Relaxed structures from a DFT study of an adlayer of Cp on Al/Rh-terminated RhAl(110)

They can include metastable forms and reference structures, such as a clean host or a free molecule. Learned potentials proposed many of the starting structures, and made any amorphous part.

A slab (Al56C10H10Rh56), relaxed in rev-vdW-DF2 with the first 56 atoms held:
132
Lattice="14.6469 0 0 -4.8823 12.0831 0 0 0 25" pbc="T T F"
Al 3.662 0 6
Al 10.985 0 6
Rh 1.221 0.863 6
Rh 8.544 0.863 6
Al 6.103 1.726 6
Al 13.426 1.726 6
Rh 3.662 2.589 6
Rh 10.985 2.589 6
Al 1.221 3.452 6
Al 8.544 3.452 6
Rh -1.221 4.315 6
Rh 6.103 4.315 6
Al 3.662 5.178 6
Al 10.985 5.178 6
Rh 1.221 6.042 6
Rh 8.544 6.042 6
Al -1.221 6.905 6
Al 6.103 6.905 6
Rh 3.662 7.768 6
Rh 10.985 7.768 6
Al 1.221 8.631 6
Al 8.544 8.631 6
Rh -1.221 9.494 6
Rh 6.103 9.494 6
Al -3.662 10.357 6
Al 3.662 10.357 6
Rh 1.221 11.22 6
Rh 8.544 11.22 6
Al 0 0 8.114
Al 7.323 0 8.114
Rh 4.882 0.863 8.114
Rh 12.206 0.863 8.114
Al 2.441 1.726 8.114
Al 9.765 1.726 8.114
Rh 0 2.589 8.114
Rh 7.323 2.589 8.114
Al 4.882 3.452 8.114
Al 12.206 3.452 8.114
Rh 2.441 4.315 8.114
Rh 9.765 4.315 8.114
Al 0 5.178 8.114
Al 7.323 5.178 8.114
Rh -2.441 6.042 8.114
Rh 4.882 6.042 8.114
Al 2.441 6.905 8.114
Al 9.765 6.905 8.114
Rh 0 7.768 8.114
Rh 7.323 7.768 8.114
Al -2.441 8.631 8.114
Al 4.882 8.631 8.114
Rh 2.441 9.494 8.114
Rh 9.765 9.494 8.114
Al 0 10.357 8.114
Al 7.323 10.357 8.114
Rh -2.441 11.22 8.114
Rh 4.882 11.22 8.114
Al 10.983 -0.001 10.23
Rh 1.235 0.838 10.18
Rh 8.539 0.867 10.177
Al 13.429 1.722 10.221
Rh 3.681 2.577 10.182
Rh 10.966 2.602 10.182
Al 1.218 3.456 10.221
Rh -1.235 4.34 10.18
Rh 6.109 4.311 10.177
Al 3.664 5.179 10.23
Rh 1.224 6.038 10.166
Rh 8.57 6.022 10.225
Al -1.218 6.9 10.242
Al 6.102 6.905 10.224
Rh 10.99 7.739 10.222
Rh 3.67 7.755 10.17
Al 1.225 8.626 10.23
Al 8.54 8.635 10.23
Rh -1.226 9.522 10.222
Rh 6.094 9.506 10.17
Al -3.664 10.361 10.242
Al 3.663 10.356 10.224
Rh 1.194 11.239 10.225
Rh 8.541 11.223 10.166
Al 6.103 1.73 10.255
Al 8.544 3.448 10.255
Al 10.984 5.18 10.29
Al -1.219 12.082 10.29
Rh 12.202 0.858 12.228
Rh 0 2.59 12.216
Rh 2.445 4.321 12.228
Rh 4.886 6.042 12.244
Rh 0.013 7.728 12.222
Rh 7.281 7.786 12.211
Rh 2.484 9.476 12.211
Rh 9.752 9.534 12.222
Rh 4.879 11.219 12.243
Al 2.398 1.786 12.326
Rh 7.323 2.589 12.257
Al 12.249 3.393 12.325
Al -2.442 8.631 12.311
Al 14.622 0.024 12.391
Rh 4.842 0.893 12.373
Al 9.77 1.698 12.392
Al 4.878 3.481 12.393
Rh 9.805 4.285 12.373
Al 0.024 5.155 12.391
Al 7.309 5.189 12.362
Rh 12.212 5.998 12.382
Al 2.461 6.892 12.393
Al 4.882 8.631 12.433
Al 7.303 10.369 12.393
Rh -2.448 11.263 12.382
Al 2.455 12.073 12.362
Al 9.694 6.983 12.495
Al 0.07 10.28 12.495
C 2.76 0 14.488
C 5.108 0.008 14.521
C 3.964 0.86 14.485
C 10.682 4.317 14.485
C 9.538 5.169 14.52
C 11.886 5.178 14.488
C 11.448 6.534 14.527
C 9.972 6.582 14.541
C -1.684 10.726 14.527
C -0.208 10.678 14.542
H 1.806 0.34 14.89
H 6.079 0.329 14.897
H 3.951 1.874 14.884
H 10.695 3.303 14.883
H -1.807 4.837 14.89
H 8.567 4.848 14.897
H -2.579 7.344 14.911
H -2.304 9.916 14.912
H 9.454 7.296 15.186
H 0.31 9.964 15.186

A slab (Al56C10H10Rh56), relaxed in rev-vdW-DF2 with the first 56 atoms held:
132
Lattice="14.6469 0 0 -4.8823 12.0831 0 0 0 25" pbc="T T F"
Al 3.662 0 6
Al 10.985 0 6
Rh 1.221 0.863 6
Rh 8.544 0.863 6
Al 6.103 1.726 6
Al 13.426 1.726 6
Rh 3.662 2.589 6
Rh 10.985 2.589 6
Al 1.221 3.452 6
Al 8.544 3.452 6
Rh -1.221 4.315 6
Rh 6.103 4.315 6
Al 3.662 5.178 6
Al 10.985 5.178 6
Rh 1.221 6.042 6
Rh 8.544 6.042 6
Al -1.221 6.905 6
Al 6.103 6.905 6
Rh 3.662 7.768 6
Rh 10.985 7.768 6
Al 1.221 8.631 6
Al 8.544 8.631 6
Rh -1.221 9.494 6
Rh 6.103 9.494 6
Al -3.662 10.357 6
Al 3.662 10.357 6
Rh 1.221 11.22 6
Rh 8.544 11.22 6
Al 0 0 8.114
Al 7.323 0 8.114
Rh 4.882 0.863 8.114
Rh 12.206 0.863 8.114
Al 2.441 1.726 8.114
Al 9.765 1.726 8.114
Rh 0 2.589 8.114
Rh 7.323 2.589 8.114
Al 4.882 3.452 8.114
Al 12.206 3.452 8.114
Rh 2.441 4.315 8.114
Rh 9.765 4.315 8.114
Al 0 5.178 8.114
Al 7.323 5.178 8.114
Rh -2.441 6.042 8.114
Rh 4.882 6.042 8.114
Al 2.441 6.905 8.114
Al 9.765 6.905 8.114
Rh 0 7.768 8.114
Rh 7.323 7.768 8.114
Al -2.441 8.631 8.114
Al 4.882 8.631 8.114
Rh 2.441 9.494 8.114
Rh 9.765 9.494 8.114
Al 0 10.357 8.114
Al 7.323 10.357 8.114
Rh -2.441 11.22 8.114
Rh 4.882 11.22 8.114
Al 3.662 0.004 10.242
Al 10.985 0.004 10.242
Rh 1.194 0.881 10.224
Rh 8.517 0.882 10.225
Rh 3.667 2.574 10.182
Rh 10.99 2.574 10.182
Al 1.215 3.463 10.249
Al 8.539 3.463 10.249
Rh -1.209 4.301 10.182
Rh 6.114 4.301 10.182
Al 3.655 5.19 10.227
Al 10.978 5.19 10.227
Rh 1.215 6.046 10.175
Rh 8.539 6.046 10.175
Al -1.221 6.905 10.229
Al 6.103 6.905 10.229
Rh 3.667 7.766 10.164
Rh 10.991 7.766 10.164
Al 1.22 8.629 10.224
Al 8.544 8.629 10.224
Rh -1.214 9.489 10.167
Rh 6.11 9.489 10.168
Al -3.66 10.356 10.229
Al 3.663 10.356 10.229
Rh 1.209 11.255 10.228
Rh 8.533 11.255 10.228
Al 6.101 1.726 10.292
Al 13.424 1.726 10.292
Rh 2.436 4.335 12.237
Rh 9.759 4.335 12.237
Rh -2.44 6.054 12.23
Rh 4.883 6.054 12.23
Rh 0 7.766 12.245
Rh 7.323 7.767 12.245
Rh 2.443 9.451 12.21
Rh 9.766 9.451 12.211
Rh -2.406 11.202 12.22
Rh 4.917 11.202 12.22
Al 2.43 1.742 12.333
Al 9.754 1.742 12.333
Al 4.84 3.526 12.329
Al 12.164 3.526 12.329
Rh 4.867 0.924 12.393
Rh 12.19 0.923 12.393
Rh -0.041 2.621 12.373
Rh 7.283 2.62 12.373
Al -0.009 5.209 12.393
Al 7.314 5.209 12.393
Al 2.445 6.902 12.422
Al 9.768 6.902 12.422
Al -2.433 8.616 12.391
Al 4.89 8.616 12.391
Al 0.008 10.335 12.365
Al 7.332 10.335 12.365
Al -4.831 11.996 12.484
Al 2.492 11.996 12.483
C 7.128 0.317 14.533
C 14.45 0.318 14.533
C 5.652 0.374 14.529
C 12.973 0.373 14.529
C 0.245 1.728 14.514
C 5.227 1.735 14.498
C 7.572 1.727 14.514
C 12.548 1.734 14.498
C -0.893 2.587 14.489
C 6.435 2.587 14.489
H 1.217 2.046 14.892
H 8.545 2.043 14.891
H 4.278 2.084 14.902
H 11.598 2.082 14.902
H -0.898 3.602 14.886
H 6.431 3.602 14.886
H 0.149 11.647 14.91
H 7.472 11.645 14.911
H -4.565 11.676 15.168
H 2.759 11.674 15.167

A slab (Al56C15H15Rh56), relaxed in rev-vdW-DF2 with the first 56 atoms held:
142
Lattice="14.6469 0 0 -4.8823 12.0831 0 0 0 25" pbc="T T F"
Al 3.662 0 6
Al 10.985 0 6
Rh 1.221 0.863 6
Rh 8.544 0.863 6
Al 6.103 1.726 6
Al 13.426 1.726 6
Rh 3.662 2.589 6
Rh 10.985 2.589 6
Al 1.221 3.452 6
Al 8.544 3.452 6
Rh -1.221 4.315 6
Rh 6.103 4.315 6
Al 3.662 5.178 6
Al 10.985 5.178 6
Rh 1.221 6.042 6
Rh 8.544 6.042 6
Al -1.221 6.905 6
Al 6.103 6.905 6
Rh 3.662 7.768 6
Rh 10.985 7.768 6
Al 1.221 8.631 6
Al 8.544 8.631 6
Rh -1.221 9.494 6
Rh 6.103 9.494 6
Al -3.662 10.357 6
Al 3.662 10.357 6
Rh 1.221 11.22 6
Rh 8.544 11.22 6
Al 0 0 8.114
Al 7.323 0 8.114
Rh 4.882 0.863 8.114
Rh 12.206 0.863 8.114
Al 2.441 1.726 8.114
Al 9.765 1.726 8.114
Rh 0 2.589 8.114
Rh 7.323 2.589 8.114
Al 4.882 3.452 8.114
Al 12.206 3.452 8.114
Rh 2.441 4.315 8.114
Rh 9.765 4.315 8.114
Al 0 5.178 8.114
Al 7.323 5.178 8.114
Rh -2.441 6.042 8.114
Rh 4.882 6.042 8.114
Al 2.441 6.905 8.114
Al 9.765 6.905 8.114
Rh 0 7.768 8.114
Rh 7.323 7.768 8.114
Al -2.441 8.631 8.114
Al 4.882 8.631 8.114
Rh 2.441 9.494 8.114
Rh 9.765 9.494 8.114
Al 0 10.357 8.114
Al 7.323 10.357 8.114
Rh -2.441 11.22 8.114
Rh 4.882 11.22 8.114
Rh 1.233 0.843 10.177
Rh 8.544 0.846 10.181
Al 6.097 1.734 10.247
Al 13.429 1.731 10.24
Rh 3.678 2.575 10.182
Rh 10.981 2.589 10.194
Al 1.219 3.459 10.22
Al 8.536 3.455 10.243
Rh -1.23 4.34 10.179
Rh 6.099 4.315 10.172
Al 3.661 5.177 10.226
Rh 1.225 6.04 10.166
Rh 8.579 6.013 10.212
Al -1.215 6.9 10.237
Al 6.097 6.899 10.209
Rh 11.003 7.732 10.207
Rh 3.664 7.758 10.166
Al 1.223 8.627 10.226
Al 8.543 8.633 10.218
Rh -1.224 9.526 10.22
Rh 6.079 9.537 10.213
Al -3.657 10.366 10.224
Al 3.658 10.36 10.237
Rh 1.194 11.238 10.223
Rh 8.509 11.249 10.212
Al 3.662 0 10.29
Al 10.98 0 10.285
Al 10.987 5.18 10.283
Rh 0.014 2.603 12.225
Rh 7.307 2.598 12.245
Rh 2.447 4.321 12.228
Rh 4.877 6.036 12.244
Rh 0.01 7.729 12.217
Rh 7.281 7.738 12.173
Rh 2.477 9.475 12.216
Rh 9.8 9.524 12.183
Al -0.006 0.027 12.328
Al 7.307 0.004 12.337
Al 2.407 1.794 12.331
Al 9.712 1.77 12.304
Al 12.258 3.42 12.302
Al -2.43 8.629 12.305
Rh 4.845 0.889 12.374
Rh 12.161 0.88 12.377
Al 4.869 3.482 12.401
Rh 9.802 4.302 12.377
Al 0.035 5.166 12.401
Al 7.303 5.177 12.357
Rh 12.216 5.995 12.383
Al 2.456 6.883 12.394
Al 4.875 8.607 12.358
Al 7.365 10.273 12.44
Rh -2.447 11.278 12.392
Rh 4.861 11.28 12.393
Al 9.708 6.985 12.451
Al 0.055 10.277 12.481
C 2.79 0.01 14.493
C 11.398 0.767 14.502
C 4.004 0.855 14.487
C 10.594 4.396 14.491
C 11.835 5.201 14.492
C 9.492 5.299 14.512
C 11.458 6.576 14.509
C 9.982 6.688 14.513
C 7.114 10.557 14.51
C -1.676 10.73 14.523
C -0.197 10.661 14.531
C 5.64 10.673 14.513
C 7.612 11.94 14.516
C 0.253 12.07 14.511
C 5.273 12.051 14.506
H 13.491 0.13 14.862
H 6.11 0.297 14.889
H 9.22 0.349 14.914
H 1.843 0.367 14.898
H 11.459 1.762 14.939
H 4.005 1.869 14.889
H 10.541 3.402 14.93
H -1.873 4.824 14.899
H 8.5 5.024 14.87
H -2.537 7.361 14.893
H -2.304 9.928 14.911
H 4.989 9.883 14.888
H 9.489 7.441 15.132
H 7.608 9.786 15.105
H 0.309 9.94 15.177

A slab (Al56C15H15Rh56), relaxed in rev-vdW-DF2 with the first 56 atoms held:
142
Lattice="14.6469 0 0 -4.8823 12.0831 0 0 0 25" pbc="T T F"
Al 3.662 0 6
Al 10.985 0 6
Rh 1.221 0.863 6
Rh 8.544 0.863 6
Al 6.103 1.726 6
Al 13.426 1.726 6
Rh 3.662 2.589 6
Rh 10.985 2.589 6
Al 1.221 3.452 6
Al 8.544 3.452 6
Rh -1.221 4.315 6
Rh 6.103 4.315 6
Al 3.662 5.178 6
Al 10.985 5.178 6
Rh 1.221 6.042 6
Rh 8.544 6.042 6
Al -1.221 6.905 6
Al 6.103 6.905 6
Rh 3.662 7.768 6
Rh 10.985 7.768 6
Al 1.221 8.631 6
Al 8.544 8.631 6
Rh -1.221 9.494 6
Rh 6.103 9.494 6
Al -3.662 10.357 6
Al 3.662 10.357 6
Rh 1.221 11.22 6
Rh 8.544 11.22 6
Al 0 0 8.114
Al 7.323 0 8.114
Rh 4.882 0.863 8.114
Rh 12.206 0.863 8.114
Al 2.441 1.726 8.114
Al 9.765 1.726 8.114
Rh 0 2.589 8.114
Rh 7.323 2.589 8.114
Al 4.882 3.452 8.114
Al 12.206 3.452 8.114
Rh 2.441 4.315 8.114
Rh 9.765 4.315 8.114
Al 0 5.178 8.114
Al 7.323 5.178 8.114
Rh -2.441 6.042 8.114
Rh 4.882 6.042 8.114
Al 2.441 6.905 8.114
Al 9.765 6.905 8.114
Rh 0 7.768 8.114
Rh 7.323 7.768 8.114
Al -2.441 8.631 8.114
Al 4.882 8.631 8.114
Rh 2.441 9.494 8.114
Rh 9.765 9.494 8.114
Al 0 10.357 8.114
Al 7.323 10.357 8.114
Rh -2.441 11.22 8.114
Rh 4.882 11.22 8.114
Al 3.655 0.012 10.227
Rh 8.551 0.842 10.176
Rh 1.217 0.869 10.167
Al 6.102 1.728 10.228
Rh 3.668 2.586 10.163
Rh 10.989 2.587 10.197
Al 1.223 3.448 10.22
Al 8.542 3.452 10.248
Rh -1.227 4.338 10.179
Rh 6.111 4.305 10.164
Al 3.663 5.173 10.231
Rh 8.578 6.016 10.222
Rh 1.213 6.074 10.223
Al 6.099 6.901 10.206
Rh 11.001 7.734 10.216
Rh 3.63 7.782 10.22
Al 8.543 8.629 10.222
Rh -1.208 9.479 10.178
Rh 6.083 9.523 10.178
Al -3.66 10.367 10.211
Rh 1.234 11.204 10.184
Rh 8.511 11.249 10.197
Al 10.985 0.002 10.266
Al 13.43 1.723 10.251
Al 10.987 5.183 10.283
Al -1.215 6.91 10.277
Al 1.222 8.63 10.287
Al 3.653 10.355 10.275
Rh 4.88 0.878 12.23
Rh 0.014 2.591 12.238
Rh 7.31 2.587 12.243
Rh 2.442 4.269 12.213
Rh 4.913 6.021 12.214
Rh 7.279 7.763 12.191
Rh 9.772 9.547 12.188
Rh -2.45 11.237 12.232
Al 9.713 1.763 12.31
Al 12.261 3.415 12.31
Al 0.027 5.162 12.349
Al 4.874 8.619 12.328
Al -2.455 8.671 12.338
Al -0.053 10.432 12.336
Rh 4.89 11.251 12.337
Al 0.013 0.022 12.363
Al 7.301 0.024 12.383
Rh 12.154 0.867 12.384
Al 2.452 1.714 12.432
Al 4.878 3.448 12.4
Rh 9.819 4.3 12.384
Al 7.316 5.169 12.358
Rh 12.215 6.01 12.373
Rh -0.002 7.827 12.379
Rh 2.394 9.517 12.38
Al 7.344 10.3 12.411
Al 2.504 6.805 12.52
Al 9.7 7.008 12.475
C 11.007 0.559 14.455
C 10.704 4.368 14.483
C 9.554 5.214 14.51
C 11.904 5.231 14.486
C 9.983 6.629 14.521
C 11.461 6.587 14.505
C 0.734 7.296 14.536
C 2.659 8.636 14.535
C 0.316 8.66 14.502
C 1.527 9.503 14.503
C 5.416 11.363 14.528
C 12.414 0.325 14.62
C 2.208 7.232 14.561
H 10.51 1.488 14.741
C 6.438 10.376 14.846
H 10.722 3.371 14.921
H -1.79 4.89 14.892
H 8.588 4.891 14.898
H 0.107 6.485 14.906
H -2.577 7.411 14.877
H 3.639 8.943 14.901
H -0.64 9.022 14.881
H 1.522 10.524 14.885
C 7.687 10.982 14.879
H 13.127 1.076 14.957
H 6.25 9.316 15.02
H 4.415 11.307 14.96
H 8.634 10.485 15.082
H 2.717 6.502 15.194
H 9.467 7.347 15.163

A slab (Al56C15H15Rh56), relaxed in rev-vdW-DF2 with the first 56 atoms held:
142
Lattice="14.6469 0 0 -4.8823 12.0831 0 0 0 25" pbc="T T F"
Al 3.662 0 6
Al 10.985 0 6
Rh 1.221 0.863 6
Rh 8.544 0.863 6
Al 6.103 1.726 6
Al 13.426 1.726 6
Rh 3.662 2.589 6
Rh 10.985 2.589 6
Al 1.221 3.452 6
Al 8.544 3.452 6
Rh -1.221 4.315 6
Rh 6.103 4.315 6
Al 3.662 5.178 6
Al 10.985 5.178 6
Rh 1.221 6.042 6
Rh 8.544 6.042 6
Al -1.221 6.905 6
Al 6.103 6.905 6
Rh 3.662 7.768 6
Rh 10.985 7.768 6
Al 1.221 8.631 6
Al 8.544 8.631 6
Rh -1.221 9.494 6
Rh 6.103 9.494 6
Al -3.662 10.357 6
Al 3.662 10.357 6
Rh 1.221 11.22 6
Rh 8.544 11.22 6
Al 0 0 8.114
Al 7.323 0 8.114
Rh 4.882 0.863 8.114
Rh 12.206 0.863 8.114
Al 2.441 1.726 8.114
Al 9.765 1.726 8.114
Rh 0 2.589 8.114
Rh 7.323 2.589 8.114
Al 4.882 3.452 8.114
Al 12.206 3.452 8.114
Rh 2.441 4.315 8.114
Rh 9.765 4.315 8.114
Al 0 5.178 8.114
Al 7.323 5.178 8.114
Rh -2.441 6.042 8.114
Rh 4.882 6.042 8.114
Al 2.441 6.905 8.114
Al 9.765 6.905 8.114
Rh 0 7.768 8.114
Rh 7.323 7.768 8.114
Al -2.441 8.631 8.114
Al 4.882 8.631 8.114
Rh 2.441 9.494 8.114
Rh 9.765 9.494 8.114
Al 0 10.357 8.114
Al 7.323 10.357 8.114
Rh -2.441 11.22 8.114
Rh 4.882 11.22 8.114
Al 3.655 0.011 10.227
Rh 8.551 0.842 10.177
Rh 1.216 0.868 10.168
Al 6.102 1.728 10.228
Rh 3.667 2.586 10.163
Rh 10.988 2.588 10.195
Al 1.222 3.448 10.22
Al 8.542 3.453 10.248
Rh -1.227 4.339 10.178
Rh 6.111 4.306 10.164
Al 3.663 5.173 10.231
Rh 8.578 6.016 10.223
Rh 1.213 6.074 10.222
Al 6.1 6.901 10.207
Rh 11 7.735 10.216
Rh 3.63 7.782 10.221
Al 8.543 8.629 10.223
Rh -1.208 9.479 10.178
Rh 6.084 9.523 10.179
Al -3.661 10.367 10.212
Rh 1.234 11.204 10.184
Rh 8.511 11.249 10.197
Al 10.984 0.002 10.266
Al 13.43 1.723 10.251
Al 10.986 5.184 10.282
Al -1.216 6.91 10.276
Al 1.221 8.63 10.287
Al 3.653 10.355 10.275
Rh 4.879 0.878 12.23
Rh 0.014 2.592 12.239
Rh 7.31 2.587 12.242
Rh 2.442 4.269 12.213
Rh 4.913 6.021 12.214
Rh 7.279 7.765 12.193
Rh 9.771 9.548 12.19
Rh -2.45 11.237 12.232
Al 9.712 1.763 12.306
Al 12.26 3.417 12.307
Al 0.026 5.163 12.348
Al 4.875 8.619 12.33
Al -2.456 8.672 12.339
Al -0.054 10.432 12.336
Rh 4.888 11.248 12.337
Al 0.011 0.023 12.366
Al 7.3 0.024 12.383
Rh 12.156 0.872 12.378
Al 2.451 1.714 12.432
Al 4.878 3.448 12.4
Rh 9.819 4.298 12.383
Al 7.317 5.17 12.358
Rh 12.214 6.011 12.372
Rh -0.003 7.827 12.379
Rh 2.392 9.516 12.38
Al 7.345 10.303 12.413
Al 2.503 6.806 12.519
Al 9.699 7.008 12.479
C 10.919 0.551 14.45
C 10.713 4.357 14.479
C 9.559 5.198 14.508
C 11.91 5.226 14.483
C 9.982 6.615 14.522
C 11.46 6.579 14.505
C 0.733 7.293 14.535
C 2.658 8.632 14.535
C 0.315 8.656 14.502
C 1.526 9.499 14.504
C 5.395 11.326 14.534
C 12.337 0.392 14.621
C 2.206 7.228 14.56
H 10.373 1.459 14.713
H 10.739 3.358 14.912
H -1.783 4.888 14.889
H 8.595 4.871 14.899
H 0.105 6.481 14.904
H -2.581 7.406 14.879
H 3.638 8.936 14.9
H -0.641 9.019 14.881
C 6.463 10.393 14.863
H 1.521 10.52 14.886
C 7.678 11.063 14.899
H 13.007 1.181 14.96
H 6.329 9.326 15.043
H 4.392 11.223 14.956
H 8.65 10.614 15.105
H 2.715 6.497 15.193
H 9.465 7.328 15.169

A slab (Al56C15H15Rh56), relaxed in rev-vdW-DF2 with the first 56 atoms held:
142
Lattice="14.6469 0 0 -4.8823 12.0831 0 0 0 25" pbc="T T F"
Al 3.662 0 6
Al 10.985 0 6
Rh 1.221 0.863 6
Rh 8.544 0.863 6
Al 6.103 1.726 6
Al 13.426 1.726 6
Rh 3.662 2.589 6
Rh 10.985 2.589 6
Al 1.221 3.452 6
Al 8.544 3.452 6
Rh -1.221 4.315 6
Rh 6.103 4.315 6
Al 3.662 5.178 6
Al 10.985 5.178 6
Rh 1.221 6.042 6
Rh 8.544 6.042 6
Al -1.221 6.905 6
Al 6.103 6.905 6
Rh 3.662 7.768 6
Rh 10.985 7.768 6
Al 1.221 8.631 6
Al 8.544 8.631 6
Rh -1.221 9.494 6
Rh 6.103 9.494 6
Al -3.662 10.357 6
Al 3.662 10.357 6
Rh 1.221 11.22 6
Rh 8.544 11.22 6
Al 0 0 8.114
Al 7.323 0 8.114
Rh 4.882 0.863 8.114
Rh 12.206 0.863 8.114
Al 2.441 1.726 8.114
Al 9.765 1.726 8.114
Rh 0 2.589 8.114
Rh 7.323 2.589 8.114
Al 4.882 3.452 8.114
Al 12.206 3.452 8.114
Rh 2.441 4.315 8.114
Rh 9.765 4.315 8.114
Al 0 5.178 8.114
Al 7.323 5.178 8.114
Rh -2.441 6.042 8.114
Rh 4.882 6.042 8.114
Al 2.441 6.905 8.114
Al 9.765 6.905 8.114
Rh 0 7.768 8.114
Rh 7.323 7.768 8.114
Al -2.441 8.631 8.114
Al 4.882 8.631 8.114
Rh 2.441 9.494 8.114
Rh 9.765 9.494 8.114
Al 0 10.357 8.114
Al 7.323 10.357 8.114
Rh -2.441 11.22 8.114
Rh 4.882 11.22 8.114
Rh 1.232 0.841 10.178
Rh 8.546 0.843 10.183
Al 6.096 1.734 10.248
Al 13.434 1.728 10.238
Rh 3.678 2.576 10.182
Rh 10.982 2.589 10.184
Al 1.218 3.458 10.221
Al 8.537 3.456 10.244
Rh -1.231 4.34 10.179
Rh 6.101 4.317 10.173
Al 3.662 5.179 10.228
Rh 1.225 6.041 10.166
Rh 8.577 6.017 10.223
Al -1.216 6.901 10.238
Al 6.101 6.902 10.215
Rh 10.999 7.735 10.216
Rh 3.666 7.759 10.167
Al 1.224 8.627 10.227
Al 8.544 8.632 10.222
Rh -1.225 9.524 10.221
Rh 6.079 9.531 10.201
Al -3.662 10.363 10.231
Al 3.661 10.359 10.238
Rh 1.193 11.238 10.224
Rh 8.52 11.243 10.185
Al 3.66 -0.001 10.289
Al 10.986 5.18 10.286
Al 6.097 12.081 10.27
Rh 0.009 2.602 12.227
Rh 7.306 2.597 12.244
Rh 2.446 4.321 12.229
Rh 4.881 6.043 12.246
Rh 0.012 7.731 12.219
Rh 7.277 7.771 12.193
Rh 2.478 9.48 12.215
Rh 9.773 9.533 12.201
Al 7.306 0.007 12.339
Al 14.631 0.031 12.346
Rh 12.168 0.861 12.337
Al 2.403 1.792 12.329
Al 9.717 1.76 12.297
Al 12.252 3.407 12.306
Al -2.437 8.631 12.308
Rh 4.839 0.89 12.374
Al 4.87 3.485 12.398
Rh 9.808 4.288 12.379
Al 0.031 5.165 12.394
Al 7.304 5.185 12.361
Rh 12.217 5.999 12.381
Al 2.457 6.885 12.391
Al 4.875 8.613 12.371
Al 7.351 10.316 12.413
Rh -2.451 11.273 12.388
Rh 4.876 11.269 12.395
Al 9.696 6.99 12.482
Al 0.054 10.279 12.487
C 2.776 0.009 14.491
C 10.361 0.138 14.462
C 11.795 0.462 14.525
C 3.99 0.855 14.486
C 10.677 4.323 14.478
C 9.543 5.189 14.505
C 11.893 5.168 14.479
C 11.473 6.532 14.508
C 9.993 6.601 14.52
C -1.688 10.729 14.523
C -0.209 10.662 14.535
C 0.24 12.072 14.514
C 5.318 10.804 14.622
H 9.59 0.855 14.756
C 7.574 11.288 14.837
H 6.096 0.299 14.893
H 1.827 0.365 14.892
H 3.989 1.869 14.886
H 10.675 3.317 14.899
H -1.804 4.817 14.883
H 8.571 4.883 14.892
H -2.546 7.33 14.903
H -2.316 9.927 14.91
C 6.646 10.254 14.871
H 12.144 1.397 14.969
H 4.4 10.329 14.963
H 8.645 11.182 15.015
H 6.858 9.208 15.089
H 9.496 7.311 15.187
H 0.295 9.942 15.184
